Relaxed structures: Pmmn RuB2(110) on Im-3 IrP3(110)

2 cells of RuB2(110) on 1 of IrP3(110), with [1-1-1] along [1-1-1]; the film is strained by +4.0% and −0.7% in the plane and −1.2% along its normal. The learned potential PET-MAD placed the film on the substrate, for up to three pairs of terminations. DFT then relaxed up to 6 Å on each side of the interface, with the rest of the substrate held and the rest of the film rigid, and the same atoms of each slab alone.

The interface (40 B, 16 Ir, 48 P and 20 Ru atoms), relaxed in r2SCAN+rVV10:
124
Lattice="6.9451 0 0 -2.315 6.5479 0 0 0 48" pbc="T T F"
Ir 3.526 0.059 7.107
P 2.428 1.898 7.645
P 4.025 3.401 7.719
P 0.107 4.897 8.038
P 4.697 0.246 8.923
P 5.781 2.177 8.915
Ir 1.156 1.664 9.633
P -1.263 5.834 9.575
P 1.376 3.976 9.711
Ir 3.528 4.891 9.673
P 3.256 1.212 10.529
P 4.554 3.036 10.581
P 0.049 4.879 11.27
P 0.033 1.418 11.699
P 3.316 6.042 11.7
Ir 3.473 0 12.51
Ir -1.157 3.274 12.51
P 1.318 0.499 13.298
P 4.599 5.139 13.298
P 4.599 1.659 13.73
P 0.031 3.523 14.519
P 1.318 5.344 14.519
Ir 1.157 1.637 15.345
P 3.312 2.569 15.307
Ir 3.473 4.911 15.345
P 5.949 0.705 15.383
P -1.318 4.478 16.172
P -0.031 6.298 16.172
P 4.661 1.615 16.96
P 0.997 2.775 17.392
P 2.346 4.683 17.392
Ir 3.473 0 18.18
Ir -1.157 3.274 18.18
P 2.284 1.865 18.969
P 3.633 3.773 18.969
P -0.031 4.933 19.401
P 4.661 0.249 20.19
P 5.949 2.07 20.19
Ir 1.157 1.637 21.016
Ir 3.473 4.911 21.016
P -1.318 5.843 20.978
P 1.318 3.979 21.054
P 3.312 1.204 21.842
P 4.599 3.025 21.842
P 0.031 4.889 22.631
P 0.031 1.409 23.063
P 3.312 6.049 23.063
Ir 5.789 3.268 23.847
Ir 1.152 6.547 23.838
P 1.32 0.506 24.673
P 4.604 5.143 24.651
P 4.573 1.676 25.074
P 1.332 5.303 25.784
P 0.032 3.472 25.857
P 3.265 2.62 26.634
P 5.921 0.755 26.748
Ir 1.168 1.642 26.736
Ir 3.442 4.962 26.665
P -1.324 4.515 27.467
P 0.171 6.159 27.533
P 4.524 1.619 28.233
P 1.942 4.931 28.616
P 1.052 2.8 28.848
Ir 5.596 3.262 29.334
B 2.19 5.576 30.475
B 3.856 3.15 30.629
B -0.047 2.378 30.676
B -0.759 6.346 30.757
Ru 4.965 1.284 31.111
Ru 2.023 1.921 31.051
Ru 4.348 5.179 31.147
Ru 0.358 4.562 31.229
B 3.212 0.059 31.345
B 0.209 0.775 31.384
B 2.538 4.08 31.466
B 5.489 3.336 31.571
B 1.178 1.473 32.986
B 5.16 2.198 33.007
B 3.49 4.756 33.001
B 0.549 5.507 33.034
Ru 6.337 0.348 33.459
Ru 3.312 1.009 33.488
Ru 1.741 3.614 33.506
Ru -1.294 4.262 33.538
B -0.136 2.401 33.933
B 3.851 3.153 33.943
B 2.168 5.686 33.932
B -0.787 6.431 33.933
B 2.477 0.543 35.428
B 6.472 1.284 35.427
B 4.792 3.817 35.428
B 1.842 4.558 35.427
Ru 4.622 0.072 35.888
Ru 2.994 2.709 35.883
Ru -0.008 3.346 35.888
Ru -1.636 5.982 35.883
B 1.146 1.496 36.343
B 5.142 2.234 36.343
B 3.461 4.77 36.343
B 0.512 5.508 36.343
B 0.815 0.377 37.827
B -0.863 2.911 37.827
B 3.13 3.651 37.827
B 1.452 6.185 37.827
Ru 4.29 1.797 38.25
Ru -0.34 5.071 38.25
Ru 1.272 2.436 38.254
Ru 3.587 5.71 38.254
B 2.439 0.577 38.745
B 6.432 1.315 38.746
B 4.754 3.851 38.745
B 1.802 4.589 38.746
B 0.461 2.015 40.399
B 4.421 2.7 40.401
B 2.776 5.289 40.399
B -0.209 5.974 40.401
Ru 5.605 0.88 40.622
Ru 2.576 1.503 40.618
Ru 0.975 4.153 40.622
Ru 4.891 4.777 40.618
B 0.742 0.393 40.981
B -0.9 2.979 40.981
B 3.057 3.667 40.981
B 1.415 6.253 40.981

The slab of Im-3 IrP3(110) alone (16 Ir and 48 P atoms), relaxed in r2SCAN+rVV10:
64
Lattice="6.9451 0 0 -2.315 6.5479 0 0 0 35.84" pbc="T T F"
Ir 3.526 0.059 6.85
P 2.428 1.898 7.389
P 4.025 3.401 7.463
P 0.107 4.897 7.781
P 4.697 0.246 8.666
P 5.781 2.177 8.658
P -1.263 5.834 9.319
Ir 1.156 1.664 9.376
Ir 3.528 4.891 9.416
P 1.376 3.976 9.454
P 3.256 1.212 10.272
P 4.554 3.036 10.324
P 0.049 4.879 11.013
P 0.033 1.418 11.442
P 3.316 6.042 11.443
Ir 3.473 0 12.253
Ir -1.157 3.274 12.253
P 1.318 0.499 13.042
P 4.599 5.139 13.042
P 4.599 1.659 13.474
P 0.031 3.523 14.262
P 1.318 5.344 14.262
P 5.949 0.705 15.126
Ir 1.157 1.637 15.088
P 3.312 2.569 15.051
Ir 3.473 4.911 15.088
P -1.318 4.478 15.915
P -0.031 6.298 15.915
P 4.661 1.615 16.703
P 0.997 2.775 17.135
P 2.346 4.683 17.135
Ir 3.473 0 17.924
Ir -1.157 3.274 17.924
P 2.284 1.865 18.712
P 3.633 3.773 18.712
P -0.031 4.933 19.144
P 4.661 0.249 19.933
P 5.949 2.07 19.933
P -1.318 5.843 20.721
Ir 1.157 1.637 20.759
P 1.318 3.979 20.797
Ir 3.473 4.911 20.759
P 3.312 1.204 21.585
P 4.599 3.025 21.585
P 0.031 4.889 22.374
P 0.031 1.409 22.806
P 3.312 6.049 22.806
Ir 5.787 3.266 23.598
Ir 1.158 6.544 23.58
P 1.318 0.498 24.411
P 4.597 5.144 24.404
P 4.58 1.668 24.827
P 1.336 5.301 25.53
P 0.043 3.468 25.593
P 3.296 2.609 26.402
P 5.899 0.753 26.532
Ir 1.168 1.638 26.479
Ir 3.438 4.95 26.453
P -1.323 4.504 27.204
P 0.138 6.187 27.202
P 4.567 1.725 28.068
P 1.882 4.952 28.404
P 0.992 2.903 28.519
Ir -1.148 3.318 29.017

The strained slab of Pmmn RuB2(110) alone (40 B and 20 Ru atoms), relaxed in r2SCAN+rVV10:
60
Lattice="6.9451 0 0 -2.315 6.5479 0 0 0 24" pbc="T T F"
B -0.105 2.432 6.892
B 3.861 3.129 6.891
B 2.21 5.706 6.892
B -0.77 6.403 6.891
Ru 5.027 1.317 7.254
Ru 1.994 1.935 7.253
Ru 0.397 4.591 7.254
Ru 4.309 5.209 7.253
B 3.181 0.116 7.472
B 0.194 0.804 7.472
B 5.497 3.39 7.473
B 2.509 4.077 7.472
B 1.177 1.499 9.13
B 5.166 2.231 9.131
B 3.492 4.773 9.13
B 0.536 5.505 9.131
Ru 6.34 0.369 9.619
Ru 3.325 1.012 9.626
Ru 1.71 3.643 9.619
Ru -1.304 4.286 9.626
B -0.155 2.433 10.048
B 3.841 3.177 10.047
B 2.16 5.707 10.047
B -0.789 6.451 10.047
B 2.468 0.575 11.544
B 6.463 1.315 11.543
B 4.783 3.849 11.544
B 1.833 4.589 11.543
Ru 4.614 0.104 12.003
Ru 2.986 2.74 11.998
Ru -0.016 3.378 12.003
Ru -1.644 6.014 11.998
B 1.138 1.528 12.459
B 5.133 2.265 12.459
B 3.453 4.801 12.459
B 0.503 5.539 12.459
B 0.806 0.409 13.942
B -0.872 2.942 13.942
B 3.121 3.682 13.942
B 1.443 6.216 13.942
Ru 4.282 1.828 14.365
Ru 1.264 2.467 14.369
Ru -0.349 5.102 14.365
Ru 3.579 5.741 14.369
B 2.43 0.608 14.861
B 6.423 1.346 14.861
B 4.745 3.882 14.861
B 1.793 4.62 14.861
B 0.452 2.046 16.515
B 4.412 2.731 16.517
B 2.767 5.32 16.515
B -0.218 6.005 16.517
Ru 5.596 0.911 16.738
Ru 2.567 1.534 16.734
Ru 0.966 4.185 16.738
Ru 4.882 4.808 16.734
B 0.733 0.424 17.097
B -0.909 3.01 17.097
B 3.048 3.698 17.097
B 1.406 6.284 17.097
